Relaxed point defects in W2SeTe3 (P-6m2)

Each is one defect in a periodic cell, named by the atoms that it adds and removes. Nearby atoms may have rearranged, and its site needn't be the most stable one. Unless it was free, the lattice is the bulk crystal's, which may come from another functional.

W in place of one Se atom (Se17Te54W37, charge +2), relaxed in r2SCAN+rVV10:
108
Lattice="10.4202 0 0 5.2101 9.0241 0 0 0 27.937" pbc="T T T"
W 3.363 1.941 0.142
W 6.933 1.995 0.056
W 10.494 1.972 0.121
W 5.196 5.005 0.056
W 8.685 5.012 0.061
W 12.152 5.059 0.075
W 10.459 7.995 0.076
W 13.864 8.005 0.081
W 6.955 8.087 0.112
W 1.715 0.976 1.744
Se 5.21 0.977 1.678
Se 8.672 0.997 1.676
Se 3.448 4.022 1.676
Se 6.949 4.013 1.66
Se 10.443 4.023 1.675
Se 5.199 7.014 1.674
Se 8.705 7.031 1.674
Se 12.164 7.022 1.704
Te 3.448 1.988 4.88
Te 6.944 2.002 4.888
Te 10.442 1.989 4.879
Te 5.207 5.009 4.889
Te 8.685 5.011 4.892
Te 12.157 5.018 4.888
Te 6.945 8.045 4.878
Te 10.426 8.016 4.888
Te 13.89 8.017 4.889
W 1.74 1.005 6.722
W 5.208 1.003 6.695
W 8.694 1.004 6.695
W 3.47 4.01 6.696
W 6.951 4.013 6.699
W 10.437 4.009 6.697
W 5.215 7.029 6.695
W 8.69 7.035 6.697
W 12.165 7.024 6.705
Te 3.476 2.005 8.528
Te 6.945 2 8.517
Te 10.414 2.005 8.528
Te 5.206 5.012 8.516
Te 8.687 5.014 8.514
Te 12.157 5.011 8.525
Te 6.945 8.013 8.529
Te 10.418 8.021 8.524
Te 13.897 8.022 8.524
Te 1.744 1.008 12.131
Te 5.218 1.007 12.133
Te 8.691 1.007 12.133
Te 3.481 4.016 12.133
Te 6.955 4.015 12.131
Te 10.428 4.016 12.132
Te 5.218 7.023 12.133
Te 8.691 7.023 12.133
Te 12.165 7.023 12.132
W 3.474 2.003 13.954
W 6.948 2.004 13.954
W 10.422 2.003 13.954
W 5.212 5.011 13.954
W 8.684 5.011 13.954
W 12.158 5.012 13.954
W 6.948 8.021 13.953
W 10.421 8.019 13.954
W 13.894 8.02 13.954
Te 1.743 1.007 15.776
Te 5.216 1.007 15.776
Te 8.69 1.007 15.776
Te 3.48 4.014 15.776
Te 6.953 4.015 15.777
Te 10.426 4.014 15.776
Te 5.217 7.022 15.776
Te 8.69 7.023 15.776
Te 12.163 7.023 15.777
Te 3.469 2.002 19.35
Te 6.943 2.003 19.348
Te 10.415 2.002 19.349
Te 5.207 5.01 19.349
Te 8.677 5.01 19.349
Te 12.152 5.01 19.348
Te 6.942 8.017 19.348
Te 10.415 8.018 19.348
Te 13.887 8.018 19.349
W 1.738 1.004 21.171
W 5.214 1.005 21.17
W 8.685 1.005 21.171
W 3.476 4.016 21.17
W 6.948 4.013 21.174
W 10.422 4.015 21.171
W 5.211 7.022 21.171
W 8.686 7.022 21.171
W 12.157 7.021 21.172
Te 3.47 2.003 22.987
Te 6.943 2.001 22.992
Te 10.415 2.003 22.988
Te 5.205 5.011 22.991
Te 8.679 5.011 22.991
Te 12.153 5.01 22.989
Te 6.942 8.017 22.989
Te 10.416 8.02 22.989
Te 13.89 8.019 22.989
Se 1.735 1 26.337
Se 5.203 0.975 26.43
Se 8.696 0.981 26.431
Se 3.446 4.019 26.427
Se 6.949 4.012 26.399
Se 10.44 4.028 26.412
Se 5.193 7.038 26.426
Se 8.713 7.027 26.411
Se 12.164 7.022 26.384

W in place of one Se atom (Se17Te54W37, charge +1, atomic moments summing to 0.9 μB), relaxed in r2SCAN+rVV10:
108
Lattice="10.4202 0 0 5.2101 9.0241 0 0 0 27.937" pbc="T T T"
W 3.358 1.937 0.141
W 6.93 1.993 0.051
W 10.498 1.974 0.116
W 5.193 5.002 0.052
W 8.688 5.014 0.061
W 12.154 5.056 0.076
W 10.459 7.997 0.076
W 13.867 8.007 0.079
W 6.959 8.09 0.107
Se 5.204 0.975 1.675
Se 8.674 0.998 1.672
Se 3.443 4.016 1.673
Se 6.95 4.013 1.656
Se 10.445 4.017 1.673
Se 5.201 7.013 1.67
Se 8.704 7.035 1.673
Se 12.167 7.023 1.7
W 1.714 0.973 1.764
Te 3.45 1.989 4.885
Te 6.945 2.003 4.891
Te 10.441 1.99 4.883
Te 5.209 5.009 4.891
Te 8.686 5.012 4.894
Te 12.158 5.018 4.89
Te 6.946 8.044 4.883
Te 10.427 8.017 4.891
Te 13.891 8.018 4.89
W 1.741 1.005 6.726
W 5.21 1.003 6.699
W 8.694 1.004 6.699
W 3.472 4.01 6.7
W 6.951 4.014 6.703
W 10.438 4.01 6.701
W 5.216 7.028 6.699
W 8.691 7.034 6.7
W 12.166 7.025 6.707
Te 3.477 2.006 8.532
Te 6.946 2.001 8.521
Te 10.415 2.006 8.532
Te 5.207 5.012 8.521
Te 8.688 5.014 8.518
Te 12.158 5.011 8.528
Te 6.946 8.013 8.533
Te 10.42 8.021 8.528
Te 13.897 8.022 8.527
Te 1.741 1.006 12.125
Te 5.215 1.007 12.127
Te 8.688 1.007 12.127
Te 3.478 4.015 12.127
Te 6.952 4.015 12.125
Te 10.425 4.015 12.127
Te 5.215 7.023 12.127
Te 8.689 7.023 12.127
Te 12.162 7.023 12.127
W 3.471 2.003 13.946
W 6.945 2.004 13.947
W 10.419 2.003 13.946
W 5.209 5.01 13.947
W 8.681 5.011 13.947
W 12.155 5.011 13.947
W 6.945 8.02 13.946
W 10.419 8.019 13.947
W 13.892 8.019 13.947
Te 1.741 1.006 15.768
Te 5.214 1.006 15.768
Te 8.688 1.006 15.768
Te 3.477 4.014 15.768
Te 6.951 4.014 15.769
Te 10.424 4.014 15.768
Te 5.214 7.022 15.768
Te 8.687 7.022 15.768
Te 12.161 7.022 15.769
Te 3.47 2.003 19.355
Te 6.943 2.004 19.355
Te 10.416 2.003 19.355
Te 5.207 5.01 19.355
Te 8.679 5.01 19.356
Te 12.153 5.011 19.355
Te 6.943 8.018 19.355
Te 10.417 8.018 19.355
Te 13.889 8.018 19.355
W 1.739 1.006 21.176
W 5.214 1.006 21.175
W 8.685 1.006 21.176
W 3.476 4.016 21.175
W 6.949 4.014 21.178
W 10.423 4.015 21.176
W 5.212 7.022 21.176
W 8.687 7.022 21.176
W 12.159 7.022 21.177
Te 3.471 2.003 22.991
Te 6.943 2.001 22.995
Te 10.416 2.003 22.991
Te 5.205 5.012 22.995
Te 8.68 5.011 22.994
Te 12.154 5.01 22.993
Te 6.943 8.017 22.992
Te 10.416 8.02 22.993
Te 13.891 8.019 22.993
Se 1.738 1.002 26.337
Se 5.206 0.979 26.429
Se 8.698 0.985 26.43
Se 3.452 4.017 26.426
Se 6.951 4.013 26.399
Se 10.437 4.024 26.41
Se 5.196 7.038 26.426
Se 8.711 7.027 26.409
Se 12.166 7.022 26.382

W in place of one Te atom (Se18Te53W37, charge +1, atomic moments summing to 0.8 μB), loosely relaxed in r2SCAN+rVV10:
108
Lattice="10.4202 0 0 5.2101 9.0241 0 0 0 27.937" pbc="T T T"
W 3.468 1.999 0.007
W 6.942 1.999 0.007
W 10.415 1.999 0.007
W 5.205 5.007 0.007
W 8.679 5.007 0.007
W 12.152 5.007 0.007
W 6.942 8.015 0.007
W 10.415 8.015 0.007
W 13.888 8.015 0.006
Se 1.734 0.999 1.612
Se 5.208 0.998 1.611
Se 8.68 0.998 1.611
Se 3.471 4.007 1.611
Se 6.944 4.007 1.611
Se 10.417 4.007 1.611
Se 5.207 7.015 1.611
Se 8.681 7.015 1.611
Se 12.154 7.015 1.611
Te 3.473 2.001 4.984
Te 6.944 2 4.987
Te 10.417 2.002 4.982
Te 5.207 5.007 4.987
Te 8.681 5.007 4.991
Te 12.155 5.007 4.984
Te 6.945 8.015 4.983
Te 10.418 8.017 4.984
Te 13.894 8.018 4.985
W 1.74 1.003 6.798
W 5.21 1.004 6.812
W 8.691 1.007 6.811
W 3.475 4.008 6.811
W 6.948 4.008 6.812
W 10.429 4.007 6.811
W 5.218 7.02 6.81
W 8.686 7.024 6.809
W 12.161 7.019 6.807
Te 3.457 1.993 8.627
Te 6.944 1.996 8.625
Te 10.431 1.993 8.628
Te 5.205 5.007 8.624
Te 8.682 5.008 8.622
Te 12.155 5.008 8.621
Te 6.945 8.03 8.625
Te 10.417 8.015 8.62
Te 13.893 8.016 8.618
Te 5.173 0.993 12.14
Te 8.715 0.996 12.136
Te 3.441 3.99 12.143
Te 6.95 4.016 12.063
Te 10.451 3.985 12.13
Te 12.162 7.032 12.054
Te 5.222 7.054 12.128
Te 8.671 7.058 12.127
W 1.746 1.02 12.359
W 3.352 1.936 13.945
W 10.534 1.944 13.939
W 6.941 2.06 13.927
W 5.254 4.988 13.927
W 8.643 4.988 13.926
W 12.141 5.099 13.946
W 10.48 7.973 13.946
W 13.828 7.978 13.944
W 6.944 8.154 13.933
Te 3.466 4.042 15.749
Te 5.228 0.987 15.756
Te 8.67 0.994 15.75
Te 6.95 4.016 15.777
Te 10.427 4.039 15.753
Te 5.197 7.017 15.752
Te 8.702 7.016 15.754
Te 12.161 7.028 15.832
Te 1.736 1.008 15.947
Te 3.477 2.007 19.315
Te 6.943 2.002 19.312
Te 10.411 2.006 19.315
Te 5.205 5.012 19.312
Te 8.679 5.011 19.312
Te 12.152 5.01 19.314
Te 6.943 8.014 19.316
Te 10.415 8.019 19.314
Te 13.892 8.021 19.315
W 1.741 1.007 21.126
W 5.216 1.006 21.132
W 8.686 1.007 21.132
W 3.478 4.016 21.131
W 6.95 4.015 21.129
W 10.422 4.016 21.131
W 5.213 7.021 21.131
W 8.688 7.021 21.131
W 12.16 7.023 21.13
Te 3.471 2.003 22.951
Te 6.946 2.005 22.953
Te 10.42 2.004 22.951
Te 5.21 5.011 22.953
Te 8.682 5.012 22.952
Te 12.155 5.012 22.952
Te 6.946 8.021 22.951
Te 10.419 8.019 22.953
Te 13.892 8.02 22.952
Se 1.734 0.999 26.339
Se 5.207 0.999 26.339
Se 8.681 0.999 26.339
Se 3.471 4.007 26.339
Se 6.944 4.007 26.339
Se 10.417 4.007 26.339
Se 5.207 7.015 26.339
Se 8.681 7.015 26.339
Se 12.154 7.015 26.338

W in place of one Te atom (Se18Te53W37, charge -1, atomic moments summing to 0.8 μB), relaxed in r2SCAN+rVV10:
108
Lattice="10.4202 0 0 5.2101 9.0241 0 0 0 27.937" pbc="T T T"
W 3.47 2.002 0.008
W 6.943 2.002 0.008
W 10.416 2.003 0.008
W 5.206 5.01 0.008
W 8.679 5.01 0.008
W 12.153 5.01 0.008
W 6.943 8.018 0.008
W 10.416 8.019 0.008
W 13.89 8.018 0.007
Se 1.736 1.002 1.61
Se 5.209 1.002 1.609
Se 8.683 1.002 1.61
Se 3.473 4.01 1.61
Se 6.946 4.01 1.61
Se 10.42 4.011 1.61
Se 5.209 7.018 1.61
Se 8.683 7.018 1.61
Se 12.156 7.018 1.609
Te 3.494 2.017 4.995
Te 6.964 2.014 4.987
Te 10.435 2.016 4.983
Te 5.227 5.023 4.988
Te 8.701 5.024 4.999
Te 12.175 5.026 4.986
Te 6.962 8.03 4.982
Te 10.44 8.033 4.988
Te 13.916 8.035 5.004
W 1.752 1.014 6.8
W 5.241 1.017 6.811
W 8.709 1.035 6.812
W 3.496 4.035 6.81
W 6.96 4.019 6.808
W 10.455 4.02 6.807
W 5.248 7.03 6.813
W 12.176 7.032 6.81
W 8.704 7.051 6.806
Te 3.484 2.013 8.625
Te 6.964 2.017 8.639
Te 10.45 2.014 8.635
Te 5.229 5.019 8.635
Te 8.701 5.026 8.613
Te 12.176 5.025 8.63
Te 6.968 8.044 8.636
Te 10.439 8.033 8.63
Te 13.916 8.036 8.623
Te 10.419 4.073 12.045
Te 5.272 7.036 12.037
Te 5.146 0.962 12.091
Te 8.777 1.027 12.085
Te 3.387 3.953 12.118
Te 6.963 4.013 12.138
Te 8.709 7.005 12.094
Te 12.167 7.028 12.09
W 1.163 0.667 12.696
W 3.319 1.874 13.832
W 6.953 1.977 13.91
W 5.188 5.03 13.909
W 12.06 5.044 13.933
W 10.418 7.968 13.932
W 13.927 7.986 13.882
W 10.363 2.299 14.025
W 8.736 5.025 13.975
W 7.059 7.781 14.048
Te 1.641 0.936 15.715
Te 5.157 1.011 15.682
Te 8.69 0.998 15.737
Te 3.435 3.937 15.655
Te 6.921 3.991 15.712
Te 12.202 7.049 15.74
Te 5.176 6.968 15.792
Te 10.431 4.137 15.934
Te 8.79 6.975 15.899
Te 3.474 2.008 19.306
Te 6.944 2.007 19.302
Te 10.422 2.009 19.305
Te 5.207 5.01 19.305
Te 8.679 5.015 19.319
Te 12.166 5.02 19.31
Te 6.948 8.024 19.305
Te 10.429 8.027 19.311
Te 13.896 8.026 19.315
W 1.742 1.009 21.129
W 5.22 1.011 21.132
W 8.689 1.019 21.13
W 3.48 4.02 21.134
W 6.946 4.013 21.132
W 10.434 4.018 21.128
W 5.223 7.022 21.13
W 8.691 7.034 21.13
W 12.164 7.026 21.136
Te 3.473 2.006 22.949
Te 8.685 5.016 22.943
Te 13.899 8.026 22.947
Te 6.947 2.007 22.955
Te 10.422 2.009 22.95
Te 5.21 5.015 22.954
Te 12.157 5.015 22.954
Te 6.948 8.024 22.951
Te 10.421 8.024 22.953
Se 1.736 1.002 26.343
Se 5.209 1.002 26.343
Se 8.683 1.002 26.343
Se 3.473 4.01 26.343
Se 6.946 4.01 26.343
Se 10.419 4.01 26.343
Se 5.209 7.018 26.343
Se 8.683 7.018 26.343
Se 12.156 7.018 26.343
